Relaxed surfaces of Cu3Ir4O12 (Im-3)

Miller indices refer to the conventional cell with roughly a = 7.5 Å. A slab's termination, or an adsorbate's site, needn't be the most stable one. Unless it was free, the lattice is the bulk crystal's, which may come from another functional.

A (310) slab (12 Cu, 16 Ir and 48 O atoms, net moment 13.1 μB), relaxed in r2SCAN with the first 38 atoms held:
76
Lattice="7.3709 0 0 -3.6854 11.6544 0 0 0 23.5551" pbc="T T F"
O 0 1.753 5.95
O 2.331 5.744 6.014
O 5.04 5.744 6.014
O -2.335 11.088 6.29
O 2.335 11.088 6.29
Cu 3.685 6.957 6.397
O 3.685 0.55 6.523
Ir 1.776 1.242 6.479
Ir 5.595 1.242 6.479
O 2.346 3.046 6.486
O 5.025 3.046 6.486
O 0 4.439 6.833
O -2.351 8.185 6.82
O 2.351 8.185 6.82
Ir 1.839 4.648 7.414
Ir 5.532 4.648 7.414
Cu 0 10.528 7.39
Cu 3.685 10.503 7.426
O 3.685 4.875 8.163
O 0 8.796 8.151
O 1.373 1.204 8.347
O 5.998 1.204 8.347
O -1.354 6.221 8.567
O 1.354 6.221 8.567
Ir -1.845 8.148 8.609
Ir 1.845 8.148 8.609
Cu 0 2.381 8.743
O -2.379 10.061 8.772
O 2.379 10.061 8.772
O 3.685 7.523 9.008
O 1.353 3.57 9.067
O 6.018 3.57 9.067
O 0 11.359 9.155
Ir 1.843 0 9.819
Ir 5.528 0 9.819
Cu 0 5.827 9.819
Cu 3.685 5.827 9.819
O 0 0.295 10.483
O -1.308 8.092 10.543
O 1.308 8.092 10.543
O 3.685 4.198 10.757
O 2.358 1.599 10.883
O 5.013 1.599 10.883
Ir 1.851 3.503 11.016
Ir 5.52 3.503 11.016
Cu 0 9.351 10.963
O -1.313 5.394 11.112
O 1.313 5.394 11.112
O 0 2.887 11.318
O 3.685 6.916 11.409
O -1.379 10.556 11.404
O 1.379 10.556 11.404
Cu 0 1.177 12.079
Ir -1.828 6.997 12.127
Ir 1.828 6.997 12.127
Cu 3.685 1.226 12.203
O 3.685 11.116 12.82
O 0 7.033 12.889
O 2.279 3.408 12.994
O 5.092 3.408 12.994
Cu 3.685 4.684 13.366
Ir -1.84 10.875 13.35
Ir 1.84 10.875 13.35
O -2.028 8.678 13.504
O 2.028 8.678 13.504
O 0 1.943 13.733
O 2.467 6.095 13.724
O 4.904 6.095 13.724
Cu 0 8.618 13.812
Cu 3.685 7.613 14.003
O 0 10.456 13.965
Ir 1.945 1.707 14.088
Ir 5.426 1.707 14.088
O 3.685 1.843 14.75
O 1.528 0.081 15.011
O 5.843 0.081 15.011

A (310) slab (12 Cu, 16 Ir and 48 O atoms, net moment 13.7 μB), relaxed in r2SCAN with the first 39 atoms held:
76
Lattice="7.3709 0 0 -3.6854 11.6544 0 0 0 23.5551" pbc="T T F"
O 1.527 0.087 6.042
O 5.844 0.087 6.042
O 3.685 1.842 6.331
Ir 1.945 1.712 6.974
Ir 5.426 1.712 6.974
Cu 3.685 7.602 7.024
O 0 10.468 7.069
Cu 0 8.63 7.219
O 0 1.962 7.272
O 2.46 6.088 7.299
O 4.911 6.088 7.299
O -2.037 8.679 7.529
O 2.037 8.679 7.529
Cu 3.685 4.677 7.687
Ir -1.836 10.873 7.698
Ir 1.836 10.873 7.698
O 2.285 3.404 8.09
O 5.086 3.404 8.09
O 0 7.069 8.159
O 3.685 11.09 8.226
Cu 0 1.165 8.905
Cu 3.685 1.165 8.905
Ir -1.843 6.993 8.905
Ir 1.843 6.993 8.905
O 3.685 6.697 9.569
O 0 2.862 9.716
O -1.353 10.563 9.657
O 1.353 10.563 9.657
O -1.306 5.399 9.953
O 1.306 5.399 9.953
Ir 1.843 3.496 10.07
Ir 5.528 3.496 10.07
Cu 0 9.323 10.07
O 2.379 1.593 10.188
O 4.992 1.593 10.188
O 3.685 4.131 10.424
O -1.353 8.084 10.483
O 1.353 8.084 10.483
O 0 0.295 10.572
Cu 3.685 5.825 11.244
Ir -1.826 11.641 11.224
Ir 1.826 11.641 11.224
Cu 0 5.826 11.26
O 0 11.416 11.926
O 1.324 3.657 11.989
O 6.047 3.657 11.989
O 3.685 7.58 11.952
Cu 0 2.418 12.303
Ir -1.854 8.169 12.447
Ir 1.854 8.169 12.447
O -2.351 10.107 12.376
O 2.351 10.107 12.376
O -1.357 6.25 12.5
O 1.357 6.25 12.5
O 1.382 1.227 12.685
O 5.989 1.227 12.685
O 3.685 4.923 12.907
O 0 8.809 12.915
Ir 1.835 4.685 13.654
Ir 5.536 4.685 13.654
Cu 0 10.544 13.675
Cu 3.685 10.537 13.688
O 0 4.486 14.247
O -2.372 8.207 14.231
O 2.372 8.207 14.231
O 3.685 0.574 14.535
Ir 1.78 1.273 14.559
Ir 5.59 1.273 14.559
O 2.351 3.074 14.553
O 5.02 3.074 14.553
Cu 3.685 6.974 14.672
O -2.345 11.137 14.817
O 2.345 11.137 14.817
O 0 1.811 15.06
O 2.333 5.764 15.064
O 5.038 5.764 15.064

A (310) slab with H added as an adsorbate (12 Cu, 1 H, 16 Ir and 48 O atoms, net moment 14.1 μB), relaxed in r2SCAN with the first 39 atoms held:
77
Lattice="7.3709 0 0 -3.6854 11.6544 0 0 0 23.5551" pbc="T T F"
O 1.527 0.087 6.042
O 5.844 0.087 6.042
O 3.685 1.842 6.331
Ir 1.945 1.712 6.974
Ir 5.426 1.712 6.974
Cu 3.685 7.602 7.024
O 0 10.468 7.069
Cu 0 8.63 7.219
O 0 1.962 7.272
O 2.46 6.088 7.299
O 4.911 6.088 7.299
O -2.037 8.679 7.529
O 2.037 8.679 7.529
Cu 3.685 4.677 7.687
Ir -1.836 10.873 7.698
Ir 1.836 10.873 7.698
O 2.285 3.404 8.09
O 5.086 3.404 8.09
O 0 7.069 8.159
O 3.685 11.09 8.226
Cu 0 1.165 8.905
Cu 3.685 1.165 8.905
Ir -1.843 6.993 8.905
Ir 1.843 6.993 8.905
O 3.685 6.697 9.569
O 0 2.862 9.716
O -1.353 10.563 9.657
O 1.353 10.563 9.657
O -1.306 5.399 9.953
O 1.306 5.399 9.953
Ir 1.843 3.496 10.07
Ir 5.528 3.496 10.07
Cu 0 9.323 10.07
O 2.379 1.593 10.188
O 4.992 1.593 10.188
O 3.685 4.131 10.424
O -1.353 8.084 10.483
O 1.353 8.084 10.483
O 0 0.295 10.572
Ir 1.863 0.001 11.228
Cu -0.008 5.825 11.245
Cu 3.671 5.823 11.238
Ir 1.827 11.645 11.225
O 0.009 11.437 11.928
O 5.948 3.535 12.027
O 1.238 3.695 11.971
O 3.672 7.566 11.953
Cu -0.002 2.374 12.322
O 2.383 10.064 12.296
Ir -1.862 8.166 12.436
Ir 1.836 8.168 12.437
O -2.319 10.124 12.39
O -1.381 6.24 12.454
O 1.319 6.259 12.506
O 1.508 1.305 12.663
O 6.241 0.969 12.815
O 3.638 4.918 12.892
O -0.011 8.822 12.909
Ir 1.787 4.693 13.646
Ir 5.502 4.697 13.622
Cu 3.686 10.509 13.632
Cu -0.04 10.57 13.67
O -0.05 4.489 14.239
O -2.389 8.205 14.221
O 2.343 8.202 14.231
O 3.617 0.615 14.524
Ir 1.647 1.287 14.587
Ir 5.447 1.353 14.558
O 2.227 3.083 14.586
O 4.917 3.131 14.607
Cu 3.659 6.975 14.653
O 2.222 10.989 14.789
O -2.414 11.136 14.823
O 5.016 5.781 15.038
O -0.124 1.776 15.115
O 2.31 5.765 15.059
H 2.435 10.766 15.703

A (310) slab with H added as an adsorbate (12 Cu, 1 H, 16 Ir and 48 O atoms, net moment 10.3 μB), relaxed in r2SCAN with the first 39 atoms held:
77
Lattice="7.3709 0 0 -3.6854 11.6544 0 0 0 23.5551" pbc="T T F"
O 1.527 0.087 6.042
O 5.844 0.087 6.042
O 3.685 1.842 6.331
Ir 1.945 1.712 6.974
Ir 5.426 1.712 6.974
Cu 3.685 7.602 7.024
O 0 10.468 7.069
Cu 0 8.63 7.219
O 0 1.962 7.272
O 2.46 6.088 7.299
O 4.911 6.088 7.299
O -2.037 8.679 7.529
O 2.037 8.679 7.529
Cu 3.685 4.677 7.687
Ir -1.836 10.873 7.698
Ir 1.836 10.873 7.698
O 2.285 3.404 8.09
O 5.086 3.404 8.09
O 0 7.069 8.159
O 3.685 11.09 8.226
Cu 0 1.165 8.905
Cu 3.685 1.165 8.905
Ir -1.843 6.993 8.905
Ir 1.843 6.993 8.905
O 3.685 6.697 9.569
O 0 2.862 9.716
O -1.353 10.563 9.657
O 1.353 10.563 9.657
O -1.306 5.399 9.953
O 1.306 5.399 9.953
Ir 1.843 3.496 10.07
Ir 5.528 3.496 10.07
Cu 0 9.323 10.07
O 2.379 1.593 10.188
O 4.992 1.593 10.188
O 3.685 4.131 10.424
O -1.353 8.084 10.483
O 1.353 8.084 10.483
O 0 0.295 10.572
Cu 0 5.829 11.245
Cu 3.685 5.83 11.235
Ir -1.825 11.642 11.227
Ir 1.825 11.642 11.227
O 3.685 7.584 11.936
O 0 11.42 11.935
O 1.333 3.652 11.993
O 6.038 3.652 11.993
Cu 0 2.418 12.325
Ir -1.855 8.168 12.439
Ir 1.855 8.168 12.439
O -2.347 10.103 12.382
O 2.347 10.103 12.382
O -1.343 6.26 12.483
O 1.343 6.26 12.483
O 1.4 1.229 12.7
O 5.971 1.229 12.7
O 3.685 4.945 12.893
O 0 8.797 12.91
Ir 1.826 4.711 13.634
Ir 5.545 4.711 13.634
Cu 0 10.514 13.669
Cu 3.685 10.481 13.708
O 0 4.477 14.243
O -2.376 8.212 14.227
O 2.376 8.212 14.227
O 3.685 0.506 14.588
Ir 1.781 1.195 14.572
Ir 5.59 1.195 14.572
O 2.479 3.059 14.556
H 3.685 3.079 14.593
O 4.891 3.059 14.556
Cu 3.685 6.978 14.67
O -2.353 11.077 14.846
O 2.353 11.077 14.846
O 0 1.844 14.984
O 2.328 5.77 15.057
O 5.042 5.77 15.057

A (310) slab with H added as an adsorbate (12 Cu, 1 H, 16 Ir and 48 O atoms, net moment 12.6 μB), relaxed in r2SCAN with the first 39 atoms held:
77
Lattice="7.3709 0 0 -3.6854 11.6544 0 0 0 23.5551" pbc="T T F"
O 1.527 0.087 6.042
O 5.844 0.087 6.042
O 3.685 1.842 6.331
Ir 1.945 1.712 6.974
Ir 5.426 1.712 6.974
Cu 3.685 7.602 7.024
O 0 10.468 7.069
Cu 0 8.63 7.219
O 0 1.962 7.272
O 2.46 6.088 7.299
O 4.911 6.088 7.299
O -2.037 8.679 7.529
O 2.037 8.679 7.529
Cu 3.685 4.677 7.687
Ir -1.836 10.873 7.698
Ir 1.836 10.873 7.698
O 2.285 3.404 8.09
O 5.086 3.404 8.09
O 0 7.069 8.159
O 3.685 11.09 8.226
Cu 0 1.165 8.905
Cu 3.685 1.165 8.905
Ir -1.843 6.993 8.905
Ir 1.843 6.993 8.905
O 3.685 6.697 9.569
O 0 2.862 9.716
O -1.353 10.563 9.657
O 1.353 10.563 9.657
O -1.306 5.399 9.953
O 1.306 5.399 9.953
Ir 1.843 3.496 10.07
Ir 5.528 3.496 10.07
Cu 0 9.323 10.07
O 2.379 1.593 10.188
O 4.992 1.593 10.188
O 3.685 4.131 10.424
O -1.353 8.084 10.483
O 1.353 8.084 10.483
O 0 0.295 10.572
Cu 3.688 5.826 11.24
Ir -1.829 11.64 11.225
Ir 1.822 11.637 11.225
Cu -0.002 5.827 11.254
O 3.682 7.584 11.936
O -0.004 11.414 11.929
O 6.01 3.643 12.001
O 1.25 3.684 11.959
Cu -0.024 2.408 12.302
Ir -1.855 8.169 12.436
Ir 1.854 8.165 12.445
O -2.358 10.104 12.371
O 2.35 10.1 12.375
O -1.357 6.252 12.49
O 1.318 6.257 12.533
O 1.375 1.235 12.68
O 5.986 1.214 12.691
O 3.671 4.983 12.922
O 0 8.804 12.928
Ir 1.812 4.647 13.592
Ir 5.539 4.697 13.654
Cu -0.003 10.544 13.679
Cu 3.685 10.534 13.689
O -2.366 8.213 14.227
O 2.374 8.212 14.244
O -0.005 4.536 14.295
O 3.686 0.576 14.541
O 2.337 3.073 14.495
Ir 1.784 1.271 14.558
Ir 5.591 1.277 14.563
O 5.025 3.082 14.555
Cu 3.709 7.005 14.675
O -2.339 11.131 14.812
O 2.344 11.141 14.821
O 0.003 1.811 15.066
O 5.061 5.784 15.07
O 2.339 5.769 15.184
H 1.557 6.29 15.422

A (310) slab with S added as an adsorbate (12 Cu, 16 Ir, 48 O and 1 S atoms, net moment 11.1 μB), relaxed in r2SCAN with the first 39 atoms held:
77
Lattice="7.3709 0 0 -3.6854 11.6544 0 0 0 23.5551" pbc="T T F"
O 1.527 0.087 6.042
O 5.844 0.087 6.042
O 3.685 1.842 6.331
Ir 1.945 1.712 6.974
Ir 5.426 1.712 6.974
Cu 3.685 7.602 7.024
O 0 10.468 7.069
Cu 0 8.63 7.219
O 0 1.962 7.272
O 2.46 6.088 7.299
O 4.911 6.088 7.299
O -2.037 8.679 7.529
O 2.037 8.679 7.529
Cu 3.685 4.677 7.687
Ir -1.836 10.873 7.698
Ir 1.836 10.873 7.698
O 2.285 3.404 8.09
O 5.086 3.404 8.09
O 0 7.069 8.159
O 3.685 11.09 8.226
Cu 0 1.165 8.905
Cu 3.685 1.165 8.905
Ir -1.843 6.993 8.905
Ir 1.843 6.993 8.905
O 3.685 6.697 9.569
O 0 2.862 9.716
O -1.353 10.563 9.657
O 1.353 10.563 9.657
O -1.306 5.399 9.953
O 1.306 5.399 9.953
Ir 1.843 3.496 10.07
Ir 5.528 3.496 10.07
Cu 0 9.323 10.07
O 2.379 1.593 10.188
O 4.992 1.593 10.188
O 3.685 4.131 10.424
O -1.353 8.084 10.483
O 1.353 8.084 10.483
O 0 0.295 10.572
Ir 5.498 0.004 11.219
Cu 0.018 5.823 11.245
Cu 3.71 5.82 11.244
Ir -1.823 11.643 11.239
O 1.422 3.51 12.024
O 6.13 3.703 11.965
O 3.746 7.542 12.009
O 0.004 11.469 11.961
Cu -0.015 2.358 12.334
O -2.341 10.07 12.347
O 2.357 10.1 12.288
Ir -1.772 8.191 12.407
Ir 1.904 8.16 12.419
O 1.394 6.236 12.459
O -1.266 6.274 12.533
O 5.838 1.305 12.662
O 0.065 8.826 12.839
O 1.084 0.921 12.856
O 3.72 4.895 12.886
Ir 1.854 4.671 13.607
Ir 5.576 4.699 13.641
Cu 3.614 10.489 13.617
Cu 0.032 10.532 13.687
O 0.03 4.403 14.235
O 2.49 8.277 14.206
O 5.114 3.073 14.54
O -2.001 8.457 14.485
O 3.645 0.589 14.571
Ir 1.834 1.332 14.617
Ir 5.643 1.266 14.596
O 2.405 3.086 14.612
Cu 3.653 6.947 14.73
O 2.257 11.104 14.755
O 2.29 5.748 15.029
O 5.07 5.81 15.023
O -2.391 10.881 15.023
O 0.039 1.692 15.187
S -1.375 9.677 15.229

A (310) slab with C added as an adsorbate (1 C, 12 Cu, 16 Ir and 48 O atoms, net moment 4.1 μB), relaxed in RPBE with the first 43 atoms held:
77
Lattice="7.4987 0 0 -3.7494 11.8565 0 0 0 23.7021" pbc="T T F"
O 1.614 0.106 6.034
O 5.885 0.106 6.034
O 3.749 1.917 6.344
Ir 1.979 1.752 6.978
Ir 5.52 1.752 6.978
Cu 3.749 7.776 7.01
O 0 10.665 7.147
Cu 0 8.784 7.215
O 0 1.998 7.259
O 2.488 6.221 7.32
O 5.011 6.221 7.32
O -2.077 8.839 7.534
O 2.077 8.839 7.534
Cu 3.749 4.757 7.699
Ir -1.865 11.088 7.734
Ir 1.865 11.088 7.734
O 2.299 3.453 8.13
O 5.2 3.453 8.13
O 0 7.203 8.202
O 3.749 11.285 8.177
Cu 0 1.186 8.941
Cu 3.749 1.186 8.941
Ir -1.875 7.114 8.941
Ir 1.875 7.114 8.941
O 3.749 6.837 9.601
O -1.403 10.753 9.704
O 1.403 10.753 9.704
O 0 2.939 9.765
O -1.336 5.485 9.982
O 1.336 5.485 9.982
Ir 1.875 3.557 10.127
Ir 5.624 3.557 10.127
Cu 0 9.485 10.127
O 2.413 1.629 10.272
O 5.085 1.629 10.272
O 3.749 4.175 10.489
O -1.403 8.218 10.55
O 1.403 8.218 10.55
O 0 0.277 10.653
Ir 1.875 0 11.313
Ir 5.624 0 11.313
Cu 0 5.928 11.313
Cu 3.749 5.928 11.313
O 3.754 7.75 12.014
O 0.006 11.632 11.98
O 1.296 3.734 12.065
O 6.063 3.676 12.087
Cu -0.052 2.415 12.423
O 2.408 10.253 12.385
Ir -1.885 8.326 12.542
Ir 1.889 8.305 12.526
O -2.39 10.312 12.486
O -1.413 6.367 12.561
O 1.363 6.37 12.61
O 6.137 1.099 12.813
O 1.476 1.279 12.792
O 3.706 4.984 13.014
O 0.018 8.954 13.036
Ir 5.603 4.739 13.755
Ir 1.837 4.771 13.769
Cu 0.129 10.757 13.806
Cu 3.654 10.767 13.854
O -2.4 8.358 14.339
O 2.403 8.353 14.333
O -0.035 4.567 14.36
O 5.019 3.156 14.603
O 3.596 0.569 14.735
Ir 1.728 1.286 14.72
O 2.286 3.122 14.665
Cu 3.743 7.094 14.799
O 2.139 11.266 14.91
O 5.189 5.894 15.132
O -2.559 11.394 15.07
Ir 5.575 1.304 15.196
O 2.338 5.86 15.191
O -0.014 1.895 15.306
C 5.257 1.447 16.869

A (310) slab with C added as an adsorbate (1 C, 12 Cu, 16 Ir and 48 O atoms, net moment 3.3 μB), relaxed in RPBE with the first 43 atoms held:
77
Lattice="7.4987 0 0 -3.7494 11.8565 0 0 0 23.7021" pbc="T T F"
O 1.614 0.106 6.034
O 5.885 0.106 6.034
O 3.749 1.917 6.344
Ir 1.979 1.752 6.978
Ir 5.52 1.752 6.978
Cu 3.749 7.776 7.01
O 0 10.665 7.147
Cu 0 8.784 7.215
O 0 1.998 7.259
O 2.488 6.221 7.32
O 5.011 6.221 7.32
O -2.077 8.839 7.534
O 2.077 8.839 7.534
Cu 3.749 4.757 7.699
Ir -1.865 11.088 7.734
Ir 1.865 11.088 7.734
O 2.299 3.453 8.13
O 5.2 3.453 8.13
O 0 7.203 8.202
O 3.749 11.285 8.177
Cu 0 1.186 8.941
Cu 3.749 1.186 8.941
Ir -1.875 7.114 8.941
Ir 1.875 7.114 8.941
O 3.749 6.837 9.601
O -1.403 10.753 9.704
O 1.403 10.753 9.704
O 0 2.939 9.765
O -1.336 5.485 9.982
O 1.336 5.485 9.982
Ir 1.875 3.557 10.127
Ir 5.624 3.557 10.127
Cu 0 9.485 10.127
O 2.413 1.629 10.272
O 5.085 1.629 10.272
O 3.749 4.175 10.489
O -1.403 8.218 10.55
O 1.403 8.218 10.55
O 0 0.277 10.653
Ir 1.875 0 11.313
Ir 5.624 0 11.313
Cu 0 5.928 11.313
Cu 3.749 5.928 11.313
O 3.749 7.74 12.011
O 0 11.729 11.998
O 1.39 3.645 12.093
O 6.108 3.645 12.093
Cu 0 2.377 12.468
Ir -1.844 8.272 12.496
Ir 1.844 8.272 12.496
O -2.256 10.293 12.522
O 2.256 10.293 12.522
O -1.353 6.349 12.596
O 1.353 6.349 12.596
O 1.266 1.004 12.946
O 6.232 1.004 12.946
O 3.749 5.065 13.007
O 0 8.867 13.076
Ir 1.86 4.795 13.743
Ir 5.639 4.795 13.743
Cu 3.749 9.816 13.7
Cu 0 10.682 13.712
O 0 4.504 14.353
O -2.46 8.484 14.356
O 2.46 8.484 14.356
Ir 2.047 1.448 14.72
Ir 5.452 1.448 14.72
O 2.535 3.236 14.674
O 4.964 3.236 14.674
O 3.749 0.521 14.76
Cu 3.749 7.104 14.838
O 2.329 5.904 15.186
O 5.169 5.904 15.186
O 0 1.601 15.399
C 0 0.256 15.589
O -2.604 11.552 15.598
O 2.604 11.552 15.598

A (310) slab with O added as an adsorbate (12 Cu, 16 Ir and 49 O atoms, net moment 12.4 μB), relaxed in r2SCAN with the first 39 atoms held:
77
Lattice="7.3709 0 0 -3.6854 11.6544 0 0 0 23.5551" pbc="T T F"
O 1.527 0.087 6.042
O 5.844 0.087 6.042
O 3.685 1.842 6.331
Ir 1.945 1.712 6.974
Ir 5.426 1.712 6.974
Cu 3.685 7.602 7.024
O 0 10.468 7.069
Cu 0 8.63 7.219
O 0 1.962 7.272
O 2.46 6.088 7.299
O 4.911 6.088 7.299
O -2.037 8.679 7.529
O 2.037 8.679 7.529
Cu 3.685 4.677 7.687
Ir -1.836 10.873 7.698
Ir 1.836 10.873 7.698
O 2.285 3.404 8.09
O 5.086 3.404 8.09
O 0 7.069 8.159
O 3.685 11.09 8.226
Cu 0 1.165 8.905
Cu 3.685 1.165 8.905
Ir -1.843 6.993 8.905
Ir 1.843 6.993 8.905
O 3.685 6.697 9.569
O 0 2.862 9.716
O -1.353 10.563 9.657
O 1.353 10.563 9.657
O -1.306 5.399 9.953
O 1.306 5.399 9.953
Ir 1.843 3.496 10.07
Ir 5.528 3.496 10.07
Cu 0 9.323 10.07
O 2.379 1.593 10.188
O 4.992 1.593 10.188
O 3.685 4.131 10.424
O -1.353 8.084 10.483
O 1.353 8.084 10.483
O 0 0.295 10.572
Ir 5.524 0.01 11.231
Cu 3.688 5.822 11.24
Ir -1.818 11.642 11.227
Cu 0.005 5.83 11.257
O 0.008 11.423 11.917
O 1.282 3.636 11.994
O 6.023 3.629 11.987
O 3.707 7.571 11.954
O 2.436 10.069 12.238
Cu -0.054 2.384 12.342
Ir 1.872 8.166 12.433
O -2.3 10.13 12.437
O -1.37 6.255 12.471
O 1.354 6.255 12.5
Ir -1.837 8.172 12.458
O 1.37 1.209 12.685
O 5.964 1.152 12.733
O 3.668 4.901 12.886
O 0.034 8.824 12.901
Ir 1.824 4.674 13.644
Ir 5.535 4.663 13.62
Cu 3.652 10.559 13.644
Cu 0.106 10.557 13.669
O -0.021 4.549 14.236
O -2.342 8.188 14.241
O 2.391 8.202 14.216
O 4.921 3.023 14.416
O 3.615 0.569 14.555
Ir 1.753 1.254 14.555
O 2.296 3.07 14.565
O 2.156 11.079 14.596
Cu 3.697 6.961 14.661
Ir 5.52 1.266 14.846
O -0.043 1.944 14.861
O -2.506 11.184 14.894
O 5.038 5.737 15.035
O 2.339 5.756 15.048
O 5.345 1.28 16.555

A (310) slab with O2H added as an adsorbate (12 Cu, 1 H, 16 Ir and 50 O atoms, net moment 12.4 μB), relaxed in r2SCAN with the first 39 atoms held:
79
Lattice="7.3709 0 0 -3.6854 11.6544 0 0 0 23.5551" pbc="T T F"
O 1.527 0.087 6.042
O 5.844 0.087 6.042
O 3.685 1.842 6.331
Ir 1.945 1.712 6.974
Ir 5.426 1.712 6.974
Cu 3.685 7.602 7.024
O 0 10.468 7.069
Cu 0 8.63 7.219
O 0 1.962 7.272
O 2.46 6.088 7.299
O 4.911 6.088 7.299
O -2.037 8.679 7.529
O 2.037 8.679 7.529
Cu 3.685 4.677 7.687
Ir -1.836 10.873 7.698
Ir 1.836 10.873 7.698
O 2.285 3.404 8.09
O 5.086 3.404 8.09
O 0 7.069 8.159
O 3.685 11.09 8.226
Cu 0 1.165 8.905
Cu 3.685 1.165 8.905
Ir -1.843 6.993 8.905
Ir 1.843 6.993 8.905
O 3.685 6.697 9.569
O 0 2.862 9.716
O -1.353 10.563 9.657
O 1.353 10.563 9.657
O -1.306 5.399 9.953
O 1.306 5.399 9.953
Ir 1.843 3.496 10.07
Ir 5.528 3.496 10.07
Cu 0 9.323 10.07
O 2.379 1.593 10.188
O 4.992 1.593 10.188
O 3.685 4.131 10.424
O -1.353 8.084 10.483
O 1.353 8.084 10.483
O 0 0.295 10.572
Ir 1.847 0 11.225
Cu 3.688 5.824 11.239
Ir 1.826 11.643 11.225
Cu 0.003 5.827 11.252
O -0.007 11.395 11.893
O 1.364 3.602 11.997
O 6.092 3.66 11.983
O 3.685 7.573 11.951
Cu 0.019 2.388 12.328
O -2.363 10.094 12.348
Ir -1.853 8.163 12.44
Ir 1.855 8.168 12.447
O 2.354 10.114 12.383
O 1.369 6.245 12.479
O -1.345 6.253 12.495
O 5.935 1.262 12.679
O 1.295 1.117 12.761
O 3.702 4.91 12.892
O -0.004 8.807 12.907
Ir 1.847 4.679 13.631
Ir 5.553 4.685 13.643
Cu -0.04 10.546 13.637
Cu 3.707 10.554 13.673
O 0.016 4.493 14.231
O -2.362 8.195 14.225
O 2.371 8.202 14.227
O 3.696 0.589 14.431
Ir 5.589 1.266 14.558
O 2.361 3.094 14.564
O 5.033 3.089 14.57
Ir 1.787 1.253 14.711
Cu 3.69 6.971 14.665
O -2.306 11.079 14.821
O 2.374 11.138 14.807
O 2.336 5.769 15.041
O -0.018 1.818 15.083
O 5.039 5.756 15.056
H 3.391 2.808 16.042
O 2.266 1.397 16.582
O 3.426 2.129 16.768

A (310) slab with CO added as an adsorbate (1 C, 12 Cu, 16 Ir and 49 O atoms, net moment 9.4 μB), relaxed in r2SCAN with the first 39 atoms held:
78
Lattice="7.3709 0 0 -3.6854 11.6544 0 0 0 23.5551" pbc="T T F"
O 1.527 0.087 6.042
O 5.844 0.087 6.042
O 3.685 1.842 6.331
Ir 1.945 1.712 6.974
Ir 5.426 1.712 6.974
Cu 3.685 7.602 7.024
O 0 10.468 7.069
Cu 0 8.63 7.219
O 0 1.962 7.272
O 2.46 6.088 7.299
O 4.911 6.088 7.299
O -2.037 8.679 7.529
O 2.037 8.679 7.529
Cu 3.685 4.677 7.687
Ir -1.836 10.873 7.698
Ir 1.836 10.873 7.698
O 2.285 3.404 8.09
O 5.086 3.404 8.09
O 0 7.069 8.159
O 3.685 11.09 8.226
Cu 0 1.165 8.905
Cu 3.685 1.165 8.905
Ir -1.843 6.993 8.905
Ir 1.843 6.993 8.905
O 3.685 6.697 9.569
O 0 2.862 9.716
O -1.353 10.563 9.657
O 1.353 10.563 9.657
O -1.306 5.399 9.953
O 1.306 5.399 9.953
Ir 1.843 3.496 10.07
Ir 5.528 3.496 10.07
Cu 0 9.323 10.07
O 2.379 1.593 10.188
O 4.992 1.593 10.188
O 3.685 4.131 10.424
O -1.353 8.084 10.483
O 1.353 8.084 10.483
O 0 0.295 10.572
Cu 3.685 5.848 11.211
Ir -1.816 11.645 11.226
Ir 1.816 11.644 11.225
Cu 0 5.814 11.276
O 3.686 7.593 11.944
O 1.331 3.673 12.005
O 6.033 3.668 12.006
O 0 11.48 11.979
Cu 0 2.428 12.31
O -2.342 10.115 12.384
O 2.351 10.111 12.371
O -1.337 6.253 12.546
O 1.336 6.254 12.549
Ir -1.86 8.164 12.452
Ir 1.86 8.164 12.451
O 1.365 1.191 12.68
O 6.026 1.173 12.684
O 3.682 4.952 12.849
O 0 8.771 12.918
Ir 1.929 4.685 13.646
Ir 5.436 4.684 13.644
Cu -0.003 10.459 13.677
Cu 3.683 10.577 13.693
O -2.374 8.234 14.239
O 2.374 8.236 14.238
Ir 1.918 1.258 14.523
Ir 5.441 1.256 14.518
O 2.474 3.062 14.522
O 4.884 3.061 14.513
O -0.004 4.397 14.48
O 3.679 0.44 14.675
O -0.006 2.139 14.701
Cu 3.684 7.014 14.702
O 2.362 11.187 14.844
O -2.381 11.194 14.855
O 2.362 5.778 15.067
O 5.006 5.778 15.065
C -0.005 3.353 15.369
O -0.005 3.465 16.545

A (310) slab with CO added as an adsorbate (1 C, 12 Cu, 16 Ir and 49 O atoms, net moment 13.1 μB), relaxed in r2SCAN with the first 39 atoms held:
78
Lattice="7.3709 0 0 -3.6854 11.6544 0 0 0 23.5551" pbc="T T F"
O 1.527 0.087 6.042
O 5.844 0.087 6.042
O 3.685 1.842 6.331
Ir 1.945 1.712 6.974
Ir 5.426 1.712 6.974
Cu 3.685 7.602 7.024
O 0 10.468 7.069
Cu 0 8.63 7.219
O 0 1.962 7.272
O 2.46 6.088 7.299
O 4.911 6.088 7.299
O -2.037 8.679 7.529
O 2.037 8.679 7.529
Cu 3.685 4.677 7.687
Ir -1.836 10.873 7.698
Ir 1.836 10.873 7.698
O 2.285 3.404 8.09
O 5.086 3.404 8.09
O 0 7.069 8.159
O 3.685 11.09 8.226
Cu 0 1.165 8.905
Cu 3.685 1.165 8.905
Ir -1.843 6.993 8.905
Ir 1.843 6.993 8.905
O 3.685 6.697 9.569
O 0 2.862 9.716
O -1.353 10.563 9.657
O 1.353 10.563 9.657
O -1.306 5.399 9.953
O 1.306 5.399 9.953
Ir 1.843 3.496 10.07
Ir 5.528 3.496 10.07
Cu 0 9.323 10.07
O 2.379 1.593 10.188
O 4.992 1.593 10.188
O 3.685 4.131 10.424
O -1.353 8.084 10.483
O 1.353 8.084 10.483
O 0 0.295 10.572
Ir 1.847 0.005 11.23
Cu 3.688 5.825 11.239
Ir 1.825 11.643 11.223
Cu 0.001 5.827 11.254
O 3.682 7.575 11.949
O -0.009 11.4 11.9
O 1.371 3.606 11.996
O 6.098 3.663 11.981
Cu 0.026 2.393 12.329
O -2.376 10.085 12.316
Ir -1.855 8.161 12.438
Ir 1.852 8.169 12.446
O 2.35 10.118 12.39
O 1.363 6.248 12.484
O -1.344 6.251 12.503
O 5.935 1.263 12.666
O 1.3 1.124 12.776
O 3.706 4.918 12.893
O -0.01 8.806 12.902
Ir 1.85 4.669 13.629
Ir 5.552 4.679 13.649
Cu -0.059 10.54 13.647
Cu 3.724 10.559 13.656
O 0.012 4.478 14.24
O -2.362 8.189 14.223
O 2.371 8.21 14.226
O 3.74 0.561 14.466
Ir 5.609 1.268 14.538
O 2.382 3.122 14.538
O 5.036 3.077 14.558
Cu 3.682 6.97 14.657
Ir 1.804 1.264 14.757
O -2.267 11.045 14.782
O 2.421 11.15 14.814
O 2.297 5.799 15.018
O -0.033 1.827 15.123
O 5.026 5.75 15.057
C 2.213 1.373 16.574
O 2.49 1.42 17.674
